Relaxed crystal structures

Y2InTe4 (R-3m), relaxed in optB86b-vdW:
{"group": "R-3m", "cell": {"a": 4.329, "c": 43.212}, "sites": [["In", "3a", 0, 0, 0], ["Y", "6c", 0, 0, 0.4249], ["Te", "6c", 0, 0, 0.2871], ["Te", "6c", 0, 0, 0.1295]]}

AuGa2Te4 (R-3m), relaxed in optB86b-vdW:
{"group": "R-3m", "cell": {"a": 4.117, "c": 41.173}, "sites": [["Au", "3a", 0, 0, 0], ["Ga", "6c", 0, 0, 0.4699], ["Te", "6c", 0, 0, 0.3696], ["Te", "6c", 0, 0, 0.2288]]}

Ge2Te5 (R-3m), relaxed in optB86b-vdW:
{"group": "R-3m", "cell": {"a": 4.198, "c": 40.568}, "sites": [["Te", "3a", 0, 0, 0], ["Ge", "6c", 0, 0, 0.43], ["Te", "6c", 0, 0, 0.2863], ["Te", "6c", 0, 0, 0.1328]]}

Sb2Te5 (R-3m), relaxed in optB86b-vdW:
{"group": "R-3m", "cell": {"a": 4.536, "c": 37.448}, "sites": [["Te", "3a", 0, 0, 0], ["Sb", "6c", 0, 0, 0.2854], ["Te", "6c", 0, 0, 0.4255], ["Te", "6c", 0, 0, 0.1443]]}

In3Te4 (R-3m), relaxed in optB86b-vdW:
{"group": "R-3m", "cell": {"a": 4.469, "c": 43.233}, "sites": [["In", "3a", 0, 0, 0], ["In", "6c", 0, 0, 0.4363], ["Te", "6c", 0, 0, 0.3715], ["Te", "6c", 0, 0, 0.2003]]}

In2GeTe4 (R-3m), relaxed in rVV10:
{"group": "R-3m", "cell": {"a": 4.357, "c": 40.456}, "sites": [["Ge", "3a", 0, 0, 0], ["In", "6c", 0, 0, 0.426], ["Te", "6c", 0, 0, 0.2913], ["Te", "6c", 0, 0, 0.1302]]}

In2SbTe4 (R-3m), relaxed in rVV10:
{"group": "R-3m", "cell": {"a": 4.404, "c": 41.604}, "sites": [["Sb", "3a", 0, 0, 0], ["In", "6c", 0, 0, 0.4298], ["Te", "6c", 0, 0, 0.2887], ["Te", "6c", 0, 0, 0.1324]]}

BiIn2Te4 (R-3m), relaxed in optB86b-vdW:
{"group": "R-3m", "cell": {"a": 4.341, "c": 41.407}, "sites": [["Bi", "3a", 0, 0, 0], ["In", "6c", 0, 0, 0.4303], ["Te", "6c", 0, 0, 0.2868], ["Te", "6c", 0, 0, 0.1326]]}

In2AsTe4 (R-3m), relaxed in rVV10:
{"group": "R-3m", "cell": {"a": 4.324, "c": 40.958}, "sites": [["As", "3a", 0, 0, 0], ["In", "6c", 0, 0, 0.4271], ["Te", "6c", 0, 0, 0.2925], ["Te", "6c", 0, 0, 0.1312]]}

InGe2Te4 (R-3m), relaxed in rVV10:
{"group": "R-3m", "cell": {"a": 4.242, "c": 40.917}, "sites": [["In", "3a", 0, 0, 0], ["Ge", "6c", 0, 0, 0.4289], ["Te", "6c", 0, 0, 0.2898], ["Te", "6c", 0, 0, 0.1321]]}

In2SbTe4 (R-3m), relaxed in optB86b-vdW:
{"group": "R-3m", "cell": {"a": 4.313, "c": 41.078}, "sites": [["Sb", "3a", 0, 0, 0], ["In", "6c", 0, 0, 0.4291], ["Te", "6c", 0, 0, 0.2884], ["Te", "6c", 0, 0, 0.132]]}

In2GaTe4 (R-3m), relaxed in optB86b-vdW:
{"group": "R-3m", "cell": {"a": 4.243, "c": 39.798}, "sites": [["Ga", "3a", 0, 0, 0], ["In", "6c", 0, 0, 0.4251], ["Te", "6c", 0, 0, 0.2927], ["Te", "6c", 0, 0, 0.1301]]}
